Relaxed structures: R-3m RbLaS2(10-14) on P4mm BaTiO3(100)

2 cells of RbLaS2(10-14) on 5 of BaTiO3(100), with [1-210] along [02-1]; the film is strained by +3.9% and −0.9% in the plane and −0.4% along its normal. The learned potential PET-MAD placed the film on the substrate, for up to three pairs of terminations. DFT then relaxed up to 6 Å on each side of the interface, with the rest of the substrate held and the rest of the film rigid, and the same atoms of each slab alone.

The interface (25 Ba, 12 La, 75 O, 12 Rb, 24 S and 25 Ti atoms), relaxed in r2SCAN+rVV10:
173
Lattice="-7.9523 4.0379 0 -3.9762 -8.0758 0 0 0 50.4" pbc="T T F"
Ba -3.967 -8.055 7.215
O -5.971 -6.108 7.169
Ba -7.943 -4.018 7.215
Ba -3.967 -4.018 7.215
O -9.947 -2.07 7.169
O -5.971 -2.07 7.169
O -1.995 -2.07 7.169
Ba -7.943 0.02 7.215
Ba -3.966 0.02 7.215
O -5.971 1.968 7.169
O -3.985 -6.096 9.08
Ti -5.949 -6.001 9.062
O -9.943 -4.107 9.072
O -5.966 -4.107 9.072
O -7.961 -2.058 9.08
O -3.985 -2.058 9.08
Ti -9.925 -1.964 9.062
Ti -5.949 -1.964 9.062
Ti -1.972 -1.964 9.062
O -9.943 -0.069 9.072
O -5.966 -0.069 9.072
O -1.99 -0.069 9.072
O -7.961 1.98 9.08
O -3.985 1.98 9.08
Ti -5.949 2.074 9.062
Ba -3.973 -8.062 11.12
O -5.966 -6.103 11.11
Ba -7.949 -4.024 11.12
Ba -3.973 -4.024 11.12
O -9.943 -2.065 11.11
O -5.966 -2.065 11.11
O -1.99 -2.065 11.11
Ba -7.949 0.014 11.12
Ba -3.973 0.014 11.12
O -5.966 1.973 11.11
O -3.976 -6.101 13.08
Ti -5.964 -5.989 13.08
O -9.94 -4.123 13.08
O -5.964 -4.123 13.08
O -7.952 -2.064 13.08
O -3.976 -2.063 13.08
Ti -9.94 -1.951 13.08
Ti -5.964 -1.951 13.08
Ti -1.988 -1.951 13.08
O -9.94 -0.085 13.08
O -5.964 -0.085 13.08
O -1.988 -0.085 13.08
O -7.952 1.974 13.08
O -3.976 1.974 13.08
Ti -5.964 2.087 13.08
Ba -3.976 -8.063 15.068
O -5.964 -6.101 15.068
Ba -7.952 -4.025 15.068
Ba -3.976 -4.025 15.068
O -9.94 -2.064 15.068
O -5.964 -2.063 15.068
O -1.988 -2.063 15.068
Ba -7.952 0.013 15.068
Ba -3.976 0.013 15.068
O -5.964 1.974 15.068
O -3.976 -6.101 17.056
Ti -5.964 -5.989 17.056
O -9.94 -4.123 17.056
O -5.964 -4.123 17.056
O -7.952 -2.064 17.056
O -3.976 -2.063 17.056
Ti -9.94 -1.951 17.056
Ti -5.964 -1.951 17.056
Ti -1.988 -1.951 17.056
O -9.94 -0.085 17.056
O -5.964 -0.085 17.056
O -1.988 -0.085 17.056
O -7.952 1.974 17.056
O -3.976 1.974 17.056
Ti -5.964 2.087 17.056
Ba -3.976 -8.063 19.044
O -5.964 -6.101 19.044
Ba -7.952 -4.025 19.044
Ba -3.976 -4.025 19.044
O -9.94 -2.064 19.044
O -5.964 -2.063 19.044
O -1.988 -2.063 19.044
Ba -7.952 0.013 19.044
Ba -3.976 0.013 19.044
O -5.964 1.974 19.044
O -3.932 -6.103 21.001
Ti -6.023 -5.966 20.968
O -9.922 -4.148 21.035
O -5.952 -4.119 20.994
O -7.926 -2.069 21.043
Ti -6.04 -1.965 21.05
Ti -10.012 -1.916 20.983
O -9.928 -0.09 21.039
O -5.95 -0.111 21.049
O -7.911 1.959 21.035
O -3.922 1.953 21.033
O -3.929 -2.069 21.074
Ti -2.043 -1.923 21.064
O -1.965 -0.086 21.051
Ti -6.024 2.063 21.066
O -5.892 -6.011 22.937
Ba -11.884 -4.057 23.001
Ba -8.026 -4.085 22.995
O -9.989 -2.045 23.01
O -5.945 1.94 23.039
O -5.979 -2.14 23.051
O -1.911 -2.05 23.063
Ba -7.947 0.038 23.098
Ba -3.938 -3.902 23.157
Ba -4.088 -0.06 23.151
Ti -5.984 -5.986 24.732
Ti -10.079 -1.956 24.846
O -1.906 0.073 24.781
O -7.843 -6.107 24.916
O -8.087 -2.227 24.914
O -3.966 -6.115 25
O -5.909 -4.144 25.014
Ti -6.328 -2.16 25.024
O -9.955 -4.159 25.11
Ti -1.877 -1.69 25.069
O -6.043 -0.396 25.149
O -9.747 -0.213 25.142
O -7.826 1.825 25.16
Ti -5.912 2.135 25.17
O -3.657 -2.009 25.316
La -8.217 0.284 27.245
S -1.446 -1.107 27.508
S -5.548 1.475 27.477
La -4.168 -1.606 27.648
S -6.931 -2.329 27.732
Rb -6.313 -5.504 27.804
Rb -10.514 -3.546 27.853
S -3.155 -4.337 27.959
S -8.154 0.342 30.359
S -4.211 -1.575 30.538
La -3.026 -4.31 30.739
La -7.054 -2.298 30.736
Rb -5.116 1.72 30.748
Rb -1.079 -0.362 30.751
S -5.934 -5.043 30.958
S -9.882 -3.033 30.971
S -3.099 -4.397 33.633
S -7.075 -2.378 33.633
La -5.945 -5.111 33.838
La -9.921 -3.092 33.838
Rb -3.958 -1.072 33.838
Rb -7.935 0.947 33.838
S -0.84 0.233 34.044
S -4.816 2.252 34.044
S -5.977 -5.194 36.738
S -9.953 -3.175 36.738
Rb -2.86 -3.888 36.943
Rb -6.836 -1.869 36.943
La -0.87 0.148 36.943
La -4.846 2.167 36.943
S -3.717 -0.564 37.148
S -7.694 1.455 37.148
S -0.901 0.086 39.855
S -4.878 2.104 39.855
Rb -5.748 -4.69 40.019
Rb -9.724 -2.671 40.019
La -3.735 -0.6 40.058
La -7.711 1.419 40.058
S -2.63 -3.374 40.175
S -6.606 -1.355 40.175
La -2.72 -3.557 42.939
La -6.696 -1.538 42.939
S -3.821 -0.778 42.91
S -7.797 1.241 42.91
Rb -4.656 -7.502 43.241
Rb -8.633 -5.483 43.241
S -5.493 -4.117 43.255
S -9.469 -2.098 43.255

The strained slab of R-3m RbLaS2(10-14) alone (12 La, 12 Rb and 24 S atoms), relaxed in r2SCAN+rVV10:
48
Lattice="-7.9523 4.0379 0 -3.9762 -8.0758 0 0 0 28.8" pbc="T T F"
Rb -6.145 -5.531 6.53
Rb -10.12 -3.51 6.527
S -1.333 -0.844 6.535
S -5.31 1.175 6.533
La -4.12 -1.417 6.826
La -8.095 0.604 6.827
S -3.008 -4.181 6.862
S -6.984 -2.163 6.862
S -4.204 -1.599 9.599
S -8.18 0.42 9.6
La -3.091 -4.357 9.73
La -7.067 -2.338 9.73
Rb -1.081 -0.271 9.77
Rb -5.056 1.75 9.767
S -5.927 -5.04 9.934
S -9.904 -3.021 9.934
S -3.11 -4.398 12.643
S -7.086 -2.379 12.643
La -5.955 -5.113 12.848
La -9.931 -3.094 12.848
Rb -3.969 -1.074 12.848
Rb -7.945 0.946 12.848
S -0.85 0.231 13.053
S -4.826 2.25 13.053
S -5.987 -5.196 15.748
S -9.964 -3.177 15.748
Rb -2.87 -3.89 15.953
Rb -6.846 -1.871 15.953
La -0.881 0.146 15.952
La -4.857 2.165 15.952
S -3.728 -0.566 16.158
S -7.704 1.453 16.158
S -0.912 0.084 18.864
S -4.888 2.103 18.864
Rb -5.758 -4.692 19.029
Rb -9.734 -2.673 19.029
La -3.746 -0.602 19.068
La -7.722 1.417 19.068
S -2.64 -3.376 19.185
S -6.616 -1.357 19.185
La -2.73 -3.559 21.949
La -6.706 -1.54 21.949
S -3.831 -0.78 21.92
S -7.807 1.239 21.92
Rb -4.667 -7.504 22.251
Rb -8.643 -5.485 22.251
S -5.503 -4.118 22.265
S -9.479 -2.099 22.265

The interface (25 Ba, 12 La, 75 O, 12 Rb, 24 S and 25 Ti atoms), relaxed in r2SCAN+rVV10:
173
Lattice="-7.9523 4.0379 0 -3.9762 -8.0758 0 0 0 50.4" pbc="T T F"
O -3.88 -6.147 6.836
O -7.856 -2.109 6.836
O -3.88 -2.109 6.836
O -7.856 1.929 6.836
O -3.88 1.929 6.836
O -9.894 -4.188 6.858
O -5.917 -4.189 6.858
O -9.893 -0.151 6.858
O -5.917 -0.151 6.858
O -1.941 -0.151 6.858
Ti -6.04 -5.98 6.968
Ti -10.016 -1.942 6.968
Ti -6.04 -1.942 6.968
Ti -2.064 -1.942 6.968
Ti -6.04 2.096 6.968
O -5.942 -6.109 8.848
Ba -7.971 -4.029 8.769
Ba -3.995 -4.029 8.769
O -9.918 -2.072 8.848
O -5.942 -2.072 8.848
O -1.966 -2.072 8.848
Ba -7.971 0.009 8.769
Ba -3.995 0.009 8.769
Ba -0.019 0.009 8.769
O -5.942 1.966 8.848
O -3.928 -6.114 10.836
O -9.921 -4.141 10.838
O -5.945 -4.141 10.838
O -7.904 -2.076 10.836
O -3.928 -2.076 10.836
O -9.921 -0.103 10.838
O -5.945 -0.103 10.838
O -1.969 -0.103 10.838
O -7.904 1.962 10.836
O -3.928 1.962 10.836
Ti -6.033 -5.975 10.853
Ti -10.009 -1.937 10.853
Ti -6.033 -1.937 10.853
Ti -2.057 -1.937 10.853
Ti -6.033 2.101 10.853
Ba -3.976 -8.063 12.822
O -5.964 -6.101 12.822
Ba -7.952 -4.025 12.822
Ba -3.976 -4.025 12.822
O -9.94 -2.064 12.822
O -5.964 -2.063 12.822
O -1.988 -2.063 12.822
Ba -7.952 0.013 12.822
Ba -3.976 0.013 12.822
O -5.964 1.974 12.822
O -3.976 -6.101 14.81
Ti -5.964 -5.989 14.81
O -9.94 -4.123 14.81
O -5.964 -4.123 14.81
O -7.952 -2.064 14.81
O -3.976 -2.063 14.81
Ti -9.94 -1.951 14.81
Ti -5.964 -1.951 14.81
Ti -1.988 -1.951 14.81
O -9.94 -0.085 14.81
O -5.964 -0.085 14.81
O -1.988 -0.085 14.81
O -7.952 1.974 14.81
O -3.976 1.974 14.81
Ti -5.964 2.087 14.81
Ba -3.976 -8.063 16.798
O -5.964 -6.101 16.798
Ba -7.952 -4.025 16.798
Ba -3.976 -4.025 16.798
O -9.94 -2.064 16.798
O -5.964 -2.063 16.798
O -1.988 -2.063 16.798
Ba -7.952 0.013 16.798
Ba -3.976 0.013 16.798
O -5.964 1.974 16.798
O -3.976 -6.101 18.786
Ti -5.964 -5.989 18.786
O -9.94 -4.123 18.786
O -5.964 -4.123 18.786
O -7.952 -2.064 18.786
O -3.976 -2.063 18.786
Ti -9.94 -1.951 18.786
Ti -5.964 -1.951 18.786
Ti -1.988 -1.951 18.786
O -9.94 -0.085 18.786
O -5.964 -0.085 18.786
O -1.988 -0.085 18.786
O -7.952 1.974 18.786
O -3.976 1.974 18.786
Ti -5.964 2.087 18.786
O -5.953 -6.122 20.744
O -5.941 -2.063 20.749
Ba -4.015 -4.053 20.76
Ba -11.887 -3.997 20.769
Ba -7.965 -4.028 20.767
O -1.986 -2.058 20.802
O -9.935 -2.04 20.758
Ba -7.93 -0.034 20.761
Ba -4.005 0.048 20.765
O -5.991 1.97 20.758
Ti -1.992 -1.992 22.615
O -3.951 -6.078 22.747
Ti -5.949 -5.972 22.834
O -9.946 -4.125 22.825
O -5.96 -4.086 22.775
O -7.958 -2.053 22.778
Ti -6.029 -1.95 22.842
O -5.963 -0.069 22.754
O -3.958 1.986 22.787
O -1.992 -4.041 22.896
O -3.899 -2.067 22.89
Ti -9.989 -1.96 22.865
O -1.967 -0.129 22.863
O -8.005 1.955 22.888
Ti -5.969 2.025 22.851
O -5.874 -6.036 24.66
Ba -7.986 -4.076 24.676
O -9.96 -2.075 24.706
O -6.022 -2.051 24.681
Ba -3.908 0.015 24.727
O -5.923 1.87 24.683
Ba -4.022 -3.91 24.781
Ba -8.024 0 24.797
Ba -7.931 4.008 24.76
O -1.988 -1.982 25.586
La -1.922 -1.701 27.766
S -3.115 1.067 27.773
S -7 3.108 27.823
Rb -3.888 -5.776 28.024
S -4.806 -2.365 28.119
S -8.632 -0.39 28.124
Rb -7.866 -3.629 28.191
La -5.839 0.501 28.182
S -1.951 -1.784 30.885
S -5.899 0.307 30.927
La -4.741 -2.459 31.042
Rb -6.733 -6.524 31.073
Rb -10.798 -4.457 31.1
La -8.786 -0.399 31.064
S -3.654 -5.184 31.254
S -7.625 -3.137 31.3
S -4.809 -2.504 33.965
S -8.785 -0.485 33.965
La -3.678 -5.238 34.169
La -7.654 -3.219 34.169
Rb -1.692 -1.198 34.169
Rb -5.668 0.821 34.169
S -6.525 -5.95 34.375
S -10.501 -3.931 34.375
S -3.71 -5.32 37.07
S -7.686 -3.302 37.07
La -6.556 -6.035 37.274
La -10.532 -4.016 37.274
Rb -4.569 -1.996 37.274
Rb -8.545 0.023 37.274
S -1.45 -0.691 37.48
S -5.427 1.328 37.48
S -6.587 -6.098 40.186
S -10.563 -4.079 40.186
Rb -3.481 -4.817 40.351
Rb -7.457 -2.798 40.351
La -1.468 -0.726 40.39
La -5.444 1.293 40.39
S -4.339 -1.482 40.507
S -8.315 0.537 40.507
S -1.554 -0.905 43.241
S -5.53 1.114 43.241
La -4.429 -1.665 43.271
La -8.405 0.354 43.271
Rb -6.366 -5.61 43.573
S -3.226 -4.243 43.587
Rb -10.342 -3.591 43.573
S -7.202 -2.224 43.587
